Relaxed structures: Im-3m Na(111) on P6/mmm YCu5(0001)

3 cells of Na(111) on 4 of YCu5(0001), with [11-2] along [11-20]; the film is strained by −2.5% and −2.5% in the plane and +1.8% along its normal. The learned potential PET-MAD placed the film on the substrate, for up to three pairs of terminations. DFT then relaxed up to 6 Å on each side of the interface, with the rest of the substrate held and the rest of the film rigid, and the same atoms of each slab alone.

The interface (Cu60Na30Y12), relaxed in r2SCAN+rVV10:
102
Lattice="9.9897 0 0 -4.9949 8.6514 0 0 0 35.84" pbc="T T F"
Cu 2.495 1.444 6.966
Cu 7.49 1.444 6.966
Cu 0 2.886 6.966
Cu 4.995 2.886 6.966
Cu -0.002 5.769 6.966
Cu 4.993 5.769 6.966
Cu -2.497 7.211 6.966
Cu 2.498 7.211 6.966
Y 4.992 0.001 7.194
Y 9.987 0.001 7.194
Y 2.494 4.327 7.194
Y 7.489 4.327 7.194
Cu 2.497 0 8.98
Cu 7.492 0 8.98
Cu -1.249 2.163 8.981
Cu 1.25 2.164 8.982
Cu 3.746 2.163 8.981
Cu 6.245 2.164 8.982
Cu 0 4.326 8.98
Cu 4.995 4.326 8.98
Cu -3.746 6.489 8.981
Cu -1.247 6.49 8.982
Cu 1.249 6.489 8.981
Cu 3.747 6.49 8.982
Y 0 0.001 11.031
Y 4.995 0.001 11.031
Cu 2.498 1.443 10.981
Cu 7.493 1.443 10.981
Cu 0 2.884 10.982
Cu 4.995 2.884 10.982
Y -2.498 4.327 11.031
Y 2.497 4.327 11.031
Cu 0.001 5.768 10.981
Cu 4.996 5.768 10.981
Cu -2.497 7.21 10.982
Cu 2.497 7.21 10.982
Cu 7.492 0.001 12.982
Cu 1.248 2.161 12.973
Cu 3.747 2.163 12.985
Cu 6.245 2.161 12.983
Cu 8.74 2.16 12.981
Cu 0 4.326 12.984
Cu 4.996 4.329 12.979
Cu -3.746 6.489 12.983
Cu -1.251 6.49 12.982
Cu 1.25 6.492 12.978
Cu 3.748 6.492 12.99
Cu -2.499 8.649 12.98
Cu 2.47 1.434 14.963
Cu 7.487 1.438 14.981
Cu 0.008 2.857 14.963
Cu 5.018 2.892 14.965
Y 2.5 4.329 15.015
Cu -0.004 5.792 14.964
Cu 5.005 5.769 14.98
Cu -2.498 7.204 14.981
Cu 2.493 7.219 14.98
Y 4.986 8.637 15.043
Y 4.984 0.015 15.053
Y -2.481 4.323 15.052
Cu 3.703 2.23 16.895
Cu 0.08 4.322 16.892
Cu 3.703 6.413 16.947
Cu 2.444 0 16.965
Cu 7.427 0.001 16.988
Cu -1.22 2.117 16.962
Cu 1.224 2.119 16.974
Cu 6.276 2.224 16.967
Cu 5.028 4.322 16.971
Cu -3.711 6.429 16.988
Cu -1.212 6.546 16.966
Cu 1.229 6.518 16.972
Na 4.832 8.363 18.545
Na 4.796 0.397 18.589
Na -2.047 4.347 18.591
Na 2.454 4.257 18.551
Na 7.523 1.56 19.711
Na -2.398 7.281 19.71
Na 5.173 4.75 19.938
Na 1.543 6.86 19.946
Na 1.191 2.003 20.159
Na 4.427 1.699 21.789
Na -0.707 4.659 21.782
Na 4.448 7.673 21.93
Na 2.708 4.655 22.866
Na 7.724 1.823 23.122
Na -2.251 7.581 23.119
Na 1.068 1.813 24.074
Na 6.063 4.697 24.074
Na 1.068 7.58 24.074
Na 4.397 1.813 25.349
Na -0.598 4.697 25.349
Na 4.397 7.58 25.349
Na 7.726 1.812 26.636
Na 2.731 4.696 26.636
Na -2.264 7.58 26.636
Na 1.072 1.817 27.63
Na 6.066 4.701 27.63
Na 1.071 7.585 27.63
Na 4.406 1.817 28.914
Na -0.588 4.701 28.914
Na 4.406 7.585 28.914

The strained slab of Im-3m Na(111) alone (Na30), relaxed in r2SCAN+rVV10:
30
Lattice="9.9897 0 0 -4.9949 8.6514 0 0 0 24" pbc="T T F"
Na 4.409 1.852 6.581
Na -0.632 4.718 6.58
Na 4.496 7.552 6.59
Na 7.748 1.804 7.909
Na 2.715 4.721 7.929
Na -2.209 7.612 7.993
Na 1.069 1.824 8.866
Na 6.061 4.702 8.884
Na 1.105 7.595 8.894
Na 4.392 1.835 10.196
Na -0.598 4.701 10.186
Na 4.438 7.593 10.198
Na 7.723 1.815 11.502
Na 2.733 4.719 11.498
Na -2.24 7.585 11.53
Na 1.071 1.822 12.58
Na 6.066 4.705 12.58
Na 1.072 7.589 12.58
Na 4.401 1.822 13.855
Na -0.594 4.705 13.855
Na 4.401 7.589 13.855
Na 7.729 1.821 15.142
Na 2.734 4.705 15.142
Na -2.26 7.588 15.142
Na 1.075 1.826 16.136
Na 6.07 4.71 16.136
Na 1.075 7.594 16.136
Na 4.41 1.826 17.419
Na -0.585 4.71 17.419
Na 4.41 7.593 17.419

The interface (Cu60Na30Y12), relaxed in r2SCAN+rVV10:
102
Lattice="9.9897 0 0 -4.9949 8.6514 0 0 0 35.84" pbc="T T F"
Cu 2.493 0.002 6.701
Cu 7.488 0.002 6.701
Cu 1.243 2.161 6.699
Cu 3.744 2.163 6.701
Cu 6.238 2.161 6.699
Cu 8.739 2.163 6.701
Cu -0.004 4.327 6.701
Cu 4.991 4.327 6.701
Cu -1.254 6.487 6.699
Cu 1.246 6.488 6.701
Cu 3.741 6.487 6.699
Cu 6.241 6.488 6.701
Y 4.994 0 8.572
Y 9.989 0 8.572
Cu 2.496 1.444 8.645
Cu 7.491 1.444 8.645
Cu 0.001 2.885 8.645
Cu 4.996 2.885 8.645
Y -2.498 4.326 8.572
Y 2.497 4.326 8.572
Cu -0.002 5.77 8.645
Cu 4.993 5.77 8.645
Cu -2.496 7.211 8.645
Cu 2.499 7.211 8.645
Cu 2.494 0 10.628
Cu 7.489 0 10.628
Cu 1.248 2.163 10.63
Cu 3.745 2.162 10.628
Cu 6.242 2.163 10.63
Cu 8.74 2.162 10.628
Cu -0.003 4.326 10.628
Cu 4.992 4.326 10.628
Cu -1.25 6.489 10.63
Cu 1.248 6.487 10.628
Cu 3.745 6.489 10.63
Cu 6.243 6.487 10.628
Y 0 0.001 12.643
Y 5.007 0 12.589
Cu 2.498 1.429 12.636
Cu 7.497 1.457 12.635
Cu -0.014 2.877 12.634
Cu 4.998 2.882 12.625
Y -2.505 4.337 12.588
Y 2.49 4.315 12.576
Cu -0.004 5.77 12.623
Cu 4.974 5.774 12.637
Cu -2.488 7.223 12.634
Cu 2.514 7.196 12.635
Cu 7.497 0 14.633
Cu 1.243 2.156 14.633
Cu 3.747 2.171 14.629
Cu 6.235 2.161 14.638
Cu 0.005 4.328 14.622
Cu 5.003 4.322 14.631
Cu -3.748 6.494 14.633
Cu -1.248 6.483 14.632
Cu 1.244 6.495 14.623
Cu 2.475 0.001 14.673
Cu -1.238 2.144 14.673
Cu 3.761 6.513 14.677
Y 4.952 0.007 16.321
Y -2.471 4.292 16.32
Y 2.518 4.36 16.294
Y -0.001 0 16.556
Cu 7.438 1.394 16.681
Cu 2.488 1.514 16.684
Cu 0.062 2.917 16.688
Cu 4.989 2.896 16.731
Cu 5.076 5.733 16.686
Cu 0.014 5.768 16.696
Cu -2.508 7.142 16.685
Cu 2.425 7.255 16.69
Na 2.952 0.027 19.076
Na 8.49 2.541 19.077
Na 3.542 6.076 19.061
Na 1.635 2.86 19.326
Na -3.337 5.817 19.351
Na 1.713 8.635 19.352
Na 0.003 5.777 19.585
Na 5.005 2.89 19.732
Na 0.017 0.016 20.985
Na -1.629 3.285 22.183
Na 3.031 5.64 22.189
Na -1.315 8.475 22.18
Na 6.865 0.18 23.1
Na 1.726 2.682 23.093
Na 6.488 5.889 23.094
Na 0.034 0.04 24.385
Na 5.029 2.923 24.385
Na 0.034 5.807 24.385
Na 3.363 0.039 25.66
Na -1.632 2.923 25.66
Na 3.363 5.807 25.66
Na 6.692 0.039 26.947
Na 1.697 2.922 26.947
Na -3.298 5.806 26.947
Na 0.038 0.044 27.941
Na 5.032 2.928 27.941
Na 0.038 5.811 27.941
Na 3.373 0.044 29.224
Na -1.622 2.927 29.224
Na 3.373 5.811 29.224
